Relaxed structures from a DFT study of these cases:
- rutile TiO2 with 4 Y for Ti and 2 O vacancies in 8 formula units; lowest arrangement found, stress-free
- anatase TiO2 with 4 Y for Ti and 2 O vacancies in 8 formula units; lowest arrangement found, stress-free
- α-PbO2-type TiO2 with 4 Y for Ti and 2 O vacancies in 8 formula units; lowest arrangement found, stress-free
- brookite TiO2 with 4 Y for Ti and 2 O vacancies in 8 formula units; lowest arrangement found, stress-free

They can include metastable forms, forms that only their symmetry keeps from distorting, and reference structures, such as a clean host or a free molecule. Many lattices were held, and may come from another functional. Learned potentials proposed many of the starting structures, and made any amorphous part.

A crystal, started in the rutile structure (14 O, 4 Ti and 4 Y atoms), loosely relaxed in PBEsol with the lattice free:
22
Lattice="4.5716 4.2878 -0.0436 4.9649 -4.6843 0.0269 -4.7574 0.2441 -6.5696" pbc="T T T"
Ti 0.378 -0.003 -6.475
Ti 4.471 0.055 -6.378
O 1.309 -0.792 -5.19
O 3.502 0.929 -5.204
Y 2.295 2.807 -5.24
O -0.923 0.405 -5.041
Y 2.445 -2.71 -4.945
O 5.65 -0.427 -4.913
O 3.679 -1.872 -3.27
Y 0.299 -0.331 -3.233
Y 4.194 0.263 -3.159
O 3.1 2.712 -3.147
O 1.241 -2.477 -2.92
O 2.064 0.633 -2.462
Ti 2.829 -2.505 -1.765
O 5.82 -0.924 -1.617
Ti 2.092 2.391 -1.574
O 3.907 -3.956 -1.548
O 3.45 -1.208 -0.592
O 6.039 -3.309 -0.243
O 5.965 1.353 -0.22
O 3.364 2.774 -0.224

A crystal, started in the rutile structure (14 O, 4 Ti and 4 Y atoms), relaxed in PBEsol with the lattice free:
22
Lattice="4.533 4.0256 -0.0481 5.3978 -4.8902 0.0422 -4.9624 0.4892 -6.8127" pbc="T T T"
O -1.167 -1.337 -6.781
O -1.505 3.071 -6.691
Ti 0.277 -0.113 -6.454
O 1.191 1.539 -6.385
Ti 2.258 2.784 -5.289
O 0.747 3.985 -5.342
O 1.255 -0.859 -5.199
O -1.152 0.505 -5.187
Y 2.577 -2.746 -5.116
O 3.232 2.366 -3.791
O 0.765 2.171 -3.455
Ti 5.319 -1.045 -3.398
Y 0.193 -0.025 -3.436
O 5.885 0.736 -3.393
O 3.619 -1.545 -3.342
Y 2.19 2.511 -1.7
O 4.251 -4.492 -1.636
Y 2.588 -2.804 -1.571
O 1.234 -0.914 -1.641
O 5.948 -0.87 -1.458
Ti 0.226 -0.233 -0.333
O 6.378 -3.449 -0.172

A crystal, started in the rutile structure (14 O, 4 Ti and 4 Y atoms), relaxed in r2SCAN+rVV10 with the lattice free:
22
Lattice="4.6712 3.4845 0.0639 5.4464 -4.068 0.1942 -5.2377 0.3504 -7.442" pbc="T T T"
O 0.622 1.518 -7.295
O -1.763 2.869 -7.322
Ti -0.063 3.383 -7.279
O -1.638 -1.154 -7.239
O 0.98 -2.234 -6.979
Ti -0.04 -0.253 -6.84
O 1.484 -0.156 -5.529
O -0.995 0.612 -5.521
Ti 2.017 1.691 -5.516
O 0.827 3.354 -5.513
Y 2.661 -2.126 -5.296
O 3.509 1.539 -4.661
Y 0.051 -0.362 -3.67
O 1.01 1.722 -3.662
O 1.255 -2.373 -3.508
O 3.732 -1.123 -3.473
Ti 5.447 -0.722 -3.393
O -1.664 0.119 -2.498
Y 2.638 -2.213 -1.693
O 1.299 -0.29 -1.605
Y 1.978 1.874 -1.599
O 5.76 -0.729 -1.493

A crystal, started in the rutile structure (14 O, 4 Ti and 4 Y atoms), relaxed in LDA with the lattice free:
22
Lattice="4.6484 3.4636 0.0779 5.4409 -4.0836 0.1691 -5.2217 0.3383 -7.1944" pbc="T T T"
O -1.731 2.824 -7.112
Ti -0.05 3.365 -7.056
O 0.605 1.528 -7.024
O -1.521 -1.409 -6.935
O 1.034 -2.235 -6.793
Ti 0.055 -0.318 -6.67
O 1.505 -0.162 -5.36
O -1.044 0.438 -5.396
Ti 2.052 1.698 -5.283
O 0.855 3.355 -5.329
Y 2.691 -2.168 -5.162
O 3.264 1.494 -4.042
Y 0.05 -0.381 -3.552
O 0.82 1.722 -3.553
O 1.24 -2.358 -3.452
O 3.696 -1.15 -3.397
Ti 5.388 -0.713 -3.317
O 3.784 -3.883 -2.252
Y 2.014 1.879 -1.675
Y 2.62 -2.222 -1.641
O 1.357 -0.282 -1.595
O 5.785 -0.704 -1.439

A crystal, started in the columbite structure (14 O, 4 Ti and 4 Y atoms), loosely relaxed in PBEsol with the lattice free:
22
Lattice="0.0674 0.2671 5.1859 5.3989 5.2961 0.3251 -4.8909 4.8665 0.192" pbc="T T T"
O -1.14 2.478 0.273
O -1.284 4.988 0.593
Ti -2.764 3.676 1.055
Ti 0.481 1.463 1.367
Ti 2.547 3.867 1.466
Y 0.519 6.366 1.828
O 1.215 2.74 2.495
O -3.231 5.052 2.452
O -0.763 0.952 2.596
O 2.206 5.206 2.622
O -0.976 7.824 2.753
O 1.98 7.876 2.803
O -0.551 5.021 3.298
Y -2.297 6.395 3.992
Y 0.546 9.221 3.993
Y 2.991 6.537 4.359
Ti 0.046 4.216 4.762
O 1.582 2.938 5.266
O 3.826 4.622 5.315
O -3.818 5.237 5.284
O 1.337 5.389 5.4
O 1.682 8.023 5.502

A crystal, started in the columbite structure (14 O, 4 Ti and 4 Y atoms), loosely relaxed in PBEsol with the lattice free:
22
Lattice="0.0175 -0.3744 5.3444 5.3023 5.7461 -0.4013 -4.6158 5.1749 -0.4349" pbc="T T T"
O 1.592 5.97 -0.332
O -1.727 2.06 0.219
O -0.716 4.928 0.218
Y 2.44 3.937 0.834
Y -0.059 0.685 1.032
Ti -1.72 3.696 1.118
Y 0.373 6.637 1.408
O 1.706 1.959 1.471
O -0.337 8.639 1.484
O -3.285 4.424 1.733
O 1.679 5.139 2.524
O -0.702 3.44 2.563
O 4.317 6.102 2.695
Ti 0.608 9.486 2.914
O 1.73 7.776 2.967
Y -2.725 6.347 3.066
O -0.664 6.071 3.252
Ti 2.729 6.431 3.681
Ti 0.294 4.486 3.85
O -3.473 4.74 4.297
O 1.267 3.009 4.395
O 4.056 4.429 4.742

A crystal, started in the columbite structure (14 O, 4 Ti and 4 Y atoms), loosely relaxed in PBEsol with the lattice free:
22
Lattice="0.234 -0.2773 5.3682 4.8797 5.5739 -0.0933 -4.7628 5.4784 -0.5313" pbc="T T T"
O -0.792 4.883 0.147
O 3.753 4.36 0.168
O -1.798 2.375 0.298
Y -0.27 0.741 0.946
Ti 2.289 3.56 1.026
Y 0.449 6.593 1.206
O 1.25 2.125 1.517
O -3.295 4.881 1.548
Ti -1.741 3.976 1.564
O -1.108 8.164 1.675
O 1.527 4.807 2.033
O 1.617 8.019 2.55
O -0.893 5.526 2.655
Y -2.664 6.823 2.825
O 3.803 6.027 2.998
Y 0.082 9.592 3.016
O -0.874 3.133 3.096
Ti 2.816 7.281 3.775
Ti 0.38 4.503 3.916
O -3.588 5.472 4.156
O 1.299 6.138 4.445
O 1.637 3.247 4.537

A crystal, started in the columbite structure (14 O, 4 Ti and 4 Y atoms), loosely relaxed in PBEsol with the lattice free:
22
Lattice="-0.2476 -0.0306 5.3574 4.8398 5.0324 -0.2665 -5.7302 5.7733 0.1949" pbc="T T T"
O 0.463 8.348 0.125
O 3.563 4.665 0.186
O -2.162 7.861 0.313
Y -0.135 1.433 0.447
O -1.953 2.691 0.682
Y -0.693 6.415 1.071
Y 2.114 3.577 1.353
O 1.175 1.747 2.01
Ti -2.92 3.585 1.968
O -2.562 5.324 2.103
O 0.312 4.716 2.264
O 0.516 7.771 2.684
O -2.261 8.784 3.218
O -1.867 2.938 3.436
Y -3.347 6.756 3.845
Ti -0.413 4.29 3.877
Ti 1.365 7.392 4.331
O -1.691 5.365 4.646
O -5.105 5.726 4.648
Ti -1.412 9.271 4.727
O 0.607 3.1 4.823
O 0.798 5.787 4.809

A crystal, started in the columbite structure (14 O, 4 Ti and 4 Y atoms), relaxed in PBEsol with the lattice free:
22
Lattice="0.5032 0.316 5.4377 4.6789 5.4731 0.8185 -4.8974 5.6583 -0.1163" pbc="T T T"
O -1.332 4.844 0.543
O -1.034 2.069 1.202
Y -0.457 6.808 1.207
Ti 2.028 3.851 1.26
O 1.197 8.362 1.274
O 3.677 4.857 1.43
Ti -0.012 0.541 1.644
Ti -2.17 3.686 1.583
O 1.123 5.287 1.928
O -3.514 4.948 2.104
O 1.79 2.667 2.612
O -1.117 6.741 3.339
O -1.608 3.698 3.43
Y 0.268 5.041 3.985
O 4.162 5.866 4.18
Ti -2.277 7.859 4.206
O 1.247 6.731 4.845
O 1.619 3.76 5.149
Y 0.861 10.152 5.085
O -3.251 6.686 5.17
O -0.958 8.649 5.374
Y 3.151 7.302 5.477

A crystal, started in the columbite structure (14 O, 4 Ti and 4 Y atoms), loosely relaxed in r2SCAN+rVV10 with the lattice free:
22
Lattice="0.7842 0.7241 5.2632 3.9492 5.0852 1.5333 -4.9724 5.9332 0.0534" pbc="T T T"
O -1.662 4.627 0.493
Ti 1.676 3.736 1.266
Y -1.303 6.572 1.49
O 0.829 5.275 1.748
Ti 0.156 0.709 1.944
Ti -2.377 3.661 1.995
O 0.414 7.955 2.195
O -3.336 5.346 2.34
O 1.2 2.302 2.538
O 3.083 4.042 2.836
O 2.613 6.902 3.16
O -1.122 4.332 3.278
O -1.563 7.021 3.719
Y 0.558 5.748 3.971
Ti -2.351 8.614 4.184
Y -3.082 5.401 4.589
Y -0.846 2.581 4.654
O 1.344 3.978 5.038
O 0.943 7.667 4.987
O 3.585 5.607 5.345
O -3.453 7.451 5.448
O -1.245 9.07 5.663

A crystal, started in the columbite structure (14 O, 4 Ti and 4 Y atoms), loosely relaxed in LDA with the lattice free:
22
Lattice="0.7634 0.7028 5.2099 3.8795 5.0353 1.4969 -4.882 5.8696 0.043" pbc="T T T"
O -1.628 4.577 0.468
Ti 1.641 3.696 1.253
Y -1.283 6.503 1.462
O 0.799 5.247 1.707
Ti 0.154 0.655 1.924
Ti -2.302 3.58 1.951
O 0.389 7.884 2.142
O -3.271 5.301 2.293
O 1.196 2.261 2.511
O 2.988 4.039 2.822
O 2.561 6.862 3.103
O -1.091 4.289 3.243
O -1.511 6.929 3.678
Y 0.572 5.676 3.923
Ti -2.332 8.497 4.13
Y -3.005 5.313 4.509
Y -0.826 2.544 4.602
O 0.92 7.596 4.92
O 1.285 3.905 5.001
O 3.492 5.539 5.261
O -3.416 7.35 5.354
O -1.219 8.979 5.588

A crystal, started in the brookite structure (14 O, 4 Ti and 4 Y atoms), loosely relaxed in PBEsol with the lattice free:
22
Lattice="0.3233 0.2363 5.3105 -0.041 5.219 0.2563 -10.2389 0.0452 -0.5765" pbc="T T T"
O -7.782 3.904 0.016
O -7.793 1.417 0.15
Ti -3.918 2.306 0.576
Ti -2.101 4.949 0.65
O -5.553 3.127 0.813
O -4.073 0.443 1.116
Y -6.321 5.2 1.344
Ti -8.123 2.665 1.615
O -2.91 2.579 2.086
O -9.621 2.027 2.396
O -1.631 5.043 2.394
O -8.027 4.292 2.531
O -6.977 1.764 2.783
Y -3.561 0.459 3.206
O -5.464 4.384 3.418
Y -1.178 3.165 3.467
Y -8.53 0.415 3.886
Ti -6.209 2.996 4.27
O -4.821 1.756 4.389
O -2.012 1.527 4.749
O -2.823 4.03 4.845
O -0.275 4.555 5.121

A crystal, started in the brookite structure (14 O, 4 Ti and 4 Y atoms), loosely relaxed in PBEsol with the lattice free:
22
Lattice="-0.1872 -0.3756 5.4468 -0.0938 5.3382 -0.3988 -10.4283 0.2132 0.3818" pbc="T T T"
O -7.45 5.173 0.086
O -8.344 2.548 0.358
Y -1.746 5.017 0.486
Ti -4.204 2.037 1.045
O -10.188 0.949 1.119
O -0.527 3.308 1.274
O -3.157 3.559 1.614
Ti -7.094 5.329 1.836
Ti -9.337 2.479 1.86
O -5.372 1.136 2.194
O -2.587 1.153 2.418
Ti -1.529 2.674 2.708
O -5.947 4.161 2.718
O -8.524 4.157 2.789
O -7.987 1.419 3.027
Y -4.019 5.089 3.035
O -10.478 2.005 3.654
O -1.84 4.061 3.848
Y -7.078 3.054 4.263
Y -9.317 0.403 4.652
O -5.261 2.454 5.195
O -3.607 0.36 5.461

A crystal, started in the brookite structure (Ti2Y2O7), loosely relaxed in PBEsol with the lattice free:
{"group": "Pc", "cell": {"a": 11.055, "b": 5.507, "c": 5.708, "beta": 104.96}, "sites": [["O", "2a", 0.0184, 0.0766, 0.5422], ["O", "2a", 0.2249, 0.4987, 0.0585], ["O", "2a", 0.2724, 0.0013, 0.5823], ["O", "2a", 0.4789, 0.4235, 0.2723], ["O", "2a", 0.5377, 0.055, 0.0068], ["O", "2a", 0.7486, 0.25, 0.4236], ["O", "2a", 0.9595, 0.4449, 0.2176], ["Ti", "2a", 0.5828, 0.1811, 0.3149], ["Ti", "2a", 0.9144, 0.3189, 0.4807], ["Y", "2a", 0.1522, 0.2124, 0.2745], ["Y", "2a", 0.3451, 0.2876, 0.871]]}

A crystal, started in the brookite structure (Ti2Y2O7), relaxed in PBEsol with the lattice free:
{"group": "P2_1/c", "cell": {"a": 10.701, "b": 5.574, "c": 5.408, "beta": 101.11}, "sites": [["O", "2c", 0, 0, 0.5], ["O", "4e", 0.2031, 0.147, 0.9633], ["O", "4e", 0.2703, 0.6355, 0.0333], ["O", "4e", 0.4798, 0.2448, 0.9923], ["Ti", "4e", 0.1658, 0.0729, 0.6193], ["Y", "4e", 0.3977, 0.5335, 0.7152]]}

A crystal, started in the brookite structure (Ti2Y2O7), loosely relaxed in r2SCAN+rVV10 with the lattice free:
{"group": "P2_1/c", "cell": {"a": 10.716, "b": 5.59, "c": 5.413, "beta": 101.02}, "sites": [["O", "2c", 0, 0, 0.5], ["O", "4e", 0.2017, 0.1459, 0.9683], ["O", "4e", 0.2703, 0.6328, 0.0379], ["O", "4e", 0.4792, 0.2447, 0.9918], ["Ti", "4e", 0.1651, 0.0732, 0.6235], ["Y", "4e", 0.3973, 0.5333, 0.7158]]}

A crystal, started in the brookite structure (Ti2Y2O7), loosely relaxed in LDA with the lattice free:
{"group": "P2_1/c", "cell": {"a": 10.608, "b": 5.517, "c": 5.359, "beta": 100.98}, "sites": [["O", "2c", 0, 0, 0.5], ["O", "4e", 0.2037, 0.1466, 0.9654], ["O", "4e", 0.2703, 0.6373, 0.031], ["O", "4e", 0.4794, 0.2449, 0.9921], ["Ti", "4e", 0.1661, 0.072, 0.6209], ["Y", "4e", 0.3972, 0.5335, 0.7153]]}
